Relaxed structures: P-6m2 WC(10-10) on Fm-3m NdSb(100)

5 cells of WC(10-10) on 2 of NdSb(100), with [2-423] along [001]; the film is strained by +0.8% and −1.7% in the plane and +0.3% along its normal. The learned potential PET-MAD placed the film on the substrate, for up to three pairs of terminations. DFT then relaxed up to 6 Å on each side of the interface, with the rest of the substrate held and the rest of the film rigid, and the same atoms of each slab alone.

The interface (25 C, 8 Nd, 8 Sb and 25 W atoms), relaxed in r2SCAN+rVV10:
66
Lattice="4.5158 4.5158 0 -4.5158 4.5158 0 0 0 36" pbc="T T F"
Sb -0.003 0.017 6.569
Sb -0.003 4.532 6.569
Nd -2.258 2.276 6.724
Nd 2.258 2.276 6.724
Nd 0 0.011 9.883
Sb -2.262 2.27 9.9
Sb 2.254 2.27 9.9
Nd 0 4.527 9.883
Nd 2.238 2.248 13.108
Nd -2.236 2.288 13.108
Sb 0.014 4.551 13.066
Sb -0.012 9.016 13.066
Sb -2.15 2.429 16.343
Nd 4.373 4.411 16.285
Nd 0.155 4.626 16.284
Sb -2.353 6.608 16.347
C 1.345 1.804 18.477
C -1.343 2.717 18.477
C 2.259 4.518 18.528
C -0.44 5.393 18.606
C 0.444 8.159 18.606
W 1.345 6.322 19.246
W -1.342 7.23 19.246
W -0.456 0.901 19.303
W 0.459 3.619 19.303
W -2.257 4.518 19.273
C 1.817 3.16 20.953
C -0.904 4.064 20.963
C -3.609 4.973 20.963
C 2.702 5.876 20.953
C 0.002 6.776 20.953
W 0.002 2.26 21.803
W -2.71 3.165 21.796
W 3.614 4.066 21.802
W 0.905 4.97 21.802
W -1.802 5.871 21.796
C 1.357 1.808 23.478
C -1.353 2.712 23.478
C 2.26 4.518 23.478
C -0.449 5.421 23.478
C 0.454 8.131 23.478
W -0.451 0.905 24.323
W 0.452 3.615 24.323
W -2.257 4.518 24.323
W 1.356 6.324 24.323
W -1.354 7.227 24.323
C 1.804 3.163 25.997
C -0.905 4.066 25.997
C -3.615 4.969 25.997
C 2.707 5.873 25.997
C -0.002 6.776 25.997
W 0 2.26 26.857
W -2.709 3.163 26.857
W 3.613 4.066 26.857
W 0.903 4.97 26.857
W -1.806 5.873 26.857
C 1.354 1.808 28.56
C -1.356 2.711 28.56
C 2.257 4.518 28.56
C -0.452 5.421 28.56
C 0.451 8.13 28.56
W -0.451 0.905 29.3
W 0.452 3.614 29.3
W -2.257 4.517 29.3
W 1.355 6.324 29.3
W -1.354 7.227 29.3

The strained slab of P-6m2 WC(10-10) alone (25 C and 25 W atoms), relaxed in r2SCAN+rVV10:
50
Lattice="4.5158 4.5158 0 -4.5158 4.5158 0 0 0 24" pbc="T T F"
C 1.357 1.81 6.672
C -1.353 2.713 6.672
C 2.26 4.519 6.672
C -0.45 5.422 6.672
C 0.454 8.132 6.672
W -0.45 0.907 7.282
W 0.453 3.616 7.282
W -2.256 4.519 7.282
W 1.357 6.326 7.282
W -1.353 7.229 7.282
C 1.808 3.164 8.996
C -0.901 4.067 8.996
C -3.611 4.97 8.996
C 2.711 5.873 8.996
C 0.002 6.777 8.996
W 0.002 2.261 9.827
W -2.708 3.164 9.827
W 3.614 4.067 9.827
W 0.905 4.971 9.827
W -1.804 5.874 9.827
C 1.357 1.81 11.507
C -1.353 2.713 11.507
C 2.26 4.519 11.507
C -0.449 5.422 11.507
C 0.454 8.132 11.507
W -0.451 0.906 12.352
W 0.453 3.616 12.352
W -2.257 4.519 12.352
W 1.356 6.325 12.352
W -1.354 7.228 12.352
C 1.804 3.164 14.026
C -0.905 4.067 14.026
C -3.615 4.971 14.026
C 2.707 5.874 14.026
C -0.002 6.777 14.026
W 0 2.261 14.886
W -2.709 3.164 14.886
W 3.613 4.067 14.886
W 0.903 4.971 14.886
W -1.806 5.874 14.886
C 1.354 1.809 16.589
C -1.355 2.712 16.589
C 2.257 4.519 16.589
C -0.452 5.422 16.589
C 0.451 8.132 16.589
W -0.451 0.906 17.328
W 0.452 3.615 17.328
W -2.257 4.518 17.328
W 1.355 6.325 17.328
W -1.354 7.228 17.328
